Relaxed crystal structures

MgCrO4·5H2O (P-1), relaxed in r2SCAN+rVV10:
{"group": "P-1", "cell": {"a": 6.11, "b": 6.273, "c": 10.49, "alpha": 76.34, "beta": 82.02, "gamma": 71}, "sites": [["Mg", "1a", 0, 0, 0], ["Mg", "1g", 0, 0.5, 0.5], ["Cr", "2i", 0.3567, 0.0278, 0.7102], ["O", "2i", 0.0316, 0.2309, 0.4176], ["O", "2i", 0.1507, 0.1919, 0.0713], ["O", "2i", 0.1753, 0.7022, 0.1235], ["O", "2i", 0.1757, 0.2865, 0.6642], ["O", "2i", 0.2774, 0.9189, 0.861], ["O", "2i", 0.3034, 0.5393, 0.4042], ["O", "2i", 0.3461, 0.4524, 0.8669], ["O", "2i", 0.3572, 0.8589, 0.614], ["O", "2i", 0.3804, 0.9514, 0.2933], ["H", "2i", 0.1038, 0.8147, 0.5907], ["H", "2i", 0.1071, 0.6607, 0.2113], ["H", "2i", 0.1669, 0.1253, 0.3792], ["H", "2i", 0.2252, 0.2948, 0.009], ["H", "2i", 0.2504, 0.1125, 0.144], ["H", "2i", 0.2698, 0.4432, 0.7939], ["H", "2i", 0.3434, 0.6552, 0.1312], ["H", "2i", 0.2945, 0.6154, 0.8715], ["H", "2i", 0.3441, 0.682, 0.3698], ["H", "2i", 0.4412, 0.4076, 0.3962]]}

CrO(OH) (R3m), relaxed in HSE06+D3:
{"group": "R3m", "cell": {"a": 2.964, "c": 13.361}, "sites": [["Cr", "3a", 0, 0, 0], ["O", "3a", 0, 0, 0.4107], ["O", "3a", 0, 0, 0.5955], ["H", "3a", 0, 0, 0.4887]]}

CrO(OH) (Cmc21), relaxed in r2SCAN+rVV10:
{"group": "Cmc2_1", "cell": {"a": 2.958, "b": 12.049, "c": 3.907}, "sites": [["Cr", "4a", 0, 0.6801, 0.25], ["O", "4a", 0, 0.2926, 0.2488], ["O", "4a", 0, 0.0716, 0.2454], ["H", "4a", 0, 0.0178, 0.4406]]}

Co3CrO4(OH)4 (R3m), relaxed in r2SCAN+rVV10:
{"group": "R3m", "cell": {"a": 5.739, "c": 13.185}, "sites": [["Cr", "3a", 0, 0, 0], ["Co", "9b", 0.5003, 0.4997, 0.0023], ["O", "3a", 0, 0, 0.4089], ["O", "9b", 0.4963, 0.5037, 0.4106], ["O", "3a", 0, 0, 0.5978], ["O", "9b", 0.5045, 0.4955, 0.5958], ["H", "3a", 0, 0, 0.4886], ["H", "9b", 0.4988, 0.5012, 0.4918]]}

Fe3CrO4(OH)4 (R3m), relaxed in r2SCAN+rVV10:
{"group": "R3m", "cell": {"a": 6.036, "c": 13.82}, "sites": [["Cr", "3a", 0, 0, 0.004], ["Fe", "9b", 0.4996, 0.5004, -0.0059], ["O", "3a", 0, 0, 0.4105], ["O", "9b", 0.5017, 0.4983, 0.4112], ["O", "3a", 0, 0, 0.5981], ["O", "9b", 0.4969, 0.5031, 0.5986], ["H", "3a", 0, 0, 0.4829], ["H", "9b", 0.4995, 0.5005, 0.4841]]}

GaCr3O4(OH)4 (R3m), relaxed in r2SCAN+rVV10:
{"group": "R3m", "cell": {"a": 5.954, "c": 13.47}, "sites": [["Ga", "3a", 0, 0, -0.006], ["Cr", "9b", 0.4998, 0.5002, 0], ["O", "3a", 0, 0, 0.411], ["O", "9b", 0.5015, 0.4985, 0.4095], ["O", "3a", 0, 0, 0.5954], ["O", "9b", 0.5007, 0.4993, 0.595], ["H", "3a", 0, 0, 0.4888], ["H", "9b", 0.5023, 0.4977, 0.4867]]}

Al3CrO4(OH)4 (R3m), relaxed in r2SCAN+U+rVV10:
{"group": "R3m", "cell": {"a": 5.771, "c": 13.321}, "sites": [["Cr", "3a", 0, 0, 0], ["Al", "9b", 0.5004, 0.4996, -0.0038], ["O", "3a", 0, 0, 0.4078], ["O", "9b", 0.4937, 0.5063, 0.4086], ["O", "3a", 0, 0, 0.5967], ["O", "9b", 0.5047, 0.4953, 0.5964], ["H", "3a", 0, 0, 0.4854], ["H", "9b", 0.4975, 0.5025, 0.4866]]}

Al3CrO4(OH)4 (R3m), relaxed in r2SCAN+rVV10:
{"group": "R3m", "cell": {"a": 5.767, "c": 13.324}, "sites": [["Cr", "3a", 0, 0, 0], ["Al", "9b", 0.5004, 0.4996, -0.0036], ["O", "3a", 0, 0, 0.4079], ["O", "9b", 0.4938, 0.5062, 0.4087], ["O", "3a", 0, 0, 0.5969], ["O", "9b", 0.5045, 0.4955, 0.5965], ["H", "3a", 0, 0, 0.4855], ["H", "9b", 0.4976, 0.5024, 0.4866]]}

Al4CrO5(OH)5 (Cm), relaxed in r2SCAN+rVV10:
{"group": "Cm", "cell": {"a": 4.98, "b": 14.382, "c": 4.741, "beta": 110.47}, "sites": [["Cr", "2a", 0, 0, 0], ["Al", "4b", 0.9947, 0.2012, 0.9889], ["Al", "4b", 0.9966, 0.3991, 0.9896], ["O", "2a", 0.4235, 0, 0.227], ["O", "4b", 0.4055, 0.1998, 0.2234], ["O", "4b", 0.4026, 0.3952, 0.2264], ["O", "2a", 0.5857, 0, 0.7887], ["O", "4b", 0.5971, 0.2, 0.7917], ["O", "4b", 0.6003, 0.3965, 0.7895], ["H", "2a", 0.492, 0, 0.4612], ["H", "4b", 0.4841, 0.2002, 0.4557], ["H", "4b", 0.4842, 0.3967, 0.4605]]}

Mn4CrO5(OH)5 (Cm), relaxed in r2SCAN+rVV10:
{"group": "Cm", "cell": {"a": 5.498, "b": 14.449, "c": 4.768, "beta": 108.38}, "sites": [["Cr", "2a", 0.003, 0, 0.01], ["Mn", "4b", 0.0067, 0.1993, 0.0054], ["Mn", "4b", 0.0065, 0.3985, 0.0002], ["O", "2a", 0.4008, 0, 0.2249], ["O", "4b", 0.4345, 0.2, 0.2396], ["O", "4b", 0.4314, 0.3977, 0.2467], ["O", "2a", 0.6217, 0, 0.8072], ["O", "4b", 0.5893, 0.1997, 0.7913], ["O", "4b", 0.5915, 0.3978, 0.7924], ["H", "2a", 0.4821, 0, 0.4466], ["H", "4b", 0.504, 0.1997, 0.4684], ["H", "4b", 0.5013, 0.3964, 0.4775]]}

Al4CrO5(OH)5 (Cm), relaxed in r2SCAN:
{"group": "Cm", "cell": {"a": 4.992, "b": 14.417, "c": 4.762, "beta": 110.44}, "sites": [["Cr", "2a", 0, 0, 0], ["Al", "4b", 0.9945, 0.2012, 0.9884], ["Al", "4b", 0.9964, 0.3991, 0.989], ["O", "2a", 0.4234, 0, 0.2267], ["O", "4b", 0.4055, 0.1998, 0.2231], ["O", "4b", 0.4025, 0.3952, 0.226], ["O", "2a", 0.5864, 0, 0.7906], ["O", "4b", 0.5977, 0.2, 0.7936], ["O", "4b", 0.6009, 0.3965, 0.7914], ["H", "2a", 0.4911, 0, 0.458], ["H", "4b", 0.4832, 0.2002, 0.4527], ["H", "4b", 0.483, 0.3967, 0.4573]]}

Al4CrO5(OH)5 (Pnma), relaxed in r2SCAN+rVV10:
{"group": "Pbnm", "cell": {"a": 4.387, "b": 9.483, "c": 14.325}, "sites": [["Cr", "4c", 0.044, 0.8605, 0.25], ["Al", "8d", 0.0466, 0.8559, 0.0488], ["Al", "8d", 0.0472, 0.8569, 0.6491], ["O", "4c", 0.7106, 0.1923, 0.25], ["O", "8d", 0.7076, 0.1985, 0.0502], ["O", "8d", 0.7014, 0.1986, 0.6459], ["O", "4c", 0.2002, 0.0597, 0.25], ["O", "8d", 0.1969, 0.0539, 0.0501], ["O", "8d", 0.2009, 0.0526, 0.6456], ["H", "4c", 0.4174, 0.0941, 0.25], ["H", "8d", 0.411, 0.0894, 0.0499], ["H", "8d", 0.4149, 0.0902, 0.6466]]}

Al4CrO5(OH)5 (Cmc21), relaxed in r2SCAN+rVV10:
{"group": "Cmc2_1", "cell": {"a": 14.411, "b": 11.983, "c": 3.753}, "sites": [["Cr", "4a", 0, 0.6784, 0.25], ["Al", "8b", 0.2015, 0.6813, 0.2492], ["Al", "8b", 0.3998, 0.6815, 0.2496], ["O", "4a", 0, 0.2885, 0.2492], ["O", "8b", 0.2001, 0.2906, 0.2499], ["O", "8b", 0.3978, 0.2915, 0.25], ["O", "4a", 0, 0.0794, 0.2458], ["O", "8b", 0.1984, 0.0788, 0.2453], ["O", "8b", 0.3925, 0.0746, 0.2448], ["H", "4a", 0, 0.0212, 0.4331], ["H", "8b", 0.1987, 0.021, 0.4341], ["H", "8b", 0.3923, 0.0184, 0.4415]]}

Al4CrO5(OH)5 (P21/m), relaxed in r2SCAN+rVV10:
{"group": "P2_1/m", "cell": {"a": 4.982, "b": 14.388, "c": 4.731, "beta": 110.55}, "sites": [["Cr", "2e", 0.7425, 0.25, 0.0023], ["Al", "4f", 0.7409, 0.4512, 0.0068], ["Al", "4f", 0.7425, 0.6491, 0.0093], ["O", "2e", 0.1675, 0.25, 0.2163], ["O", "4f", 0.152, 0.4496, 0.2147], ["O", "4f", 0.15, 0.6448, 0.2187], ["O", "2e", 0.3298, 0.25, 0.7779], ["O", "4f", 0.3438, 0.4502, 0.7816], ["O", "4f", 0.348, 0.6468, 0.7812], ["H", "2e", 0.2377, 0.25, 0.4513], ["H", "4f", 0.2327, 0.4501, 0.4495], ["H", "4f", 0.2336, 0.6464, 0.4544]]}
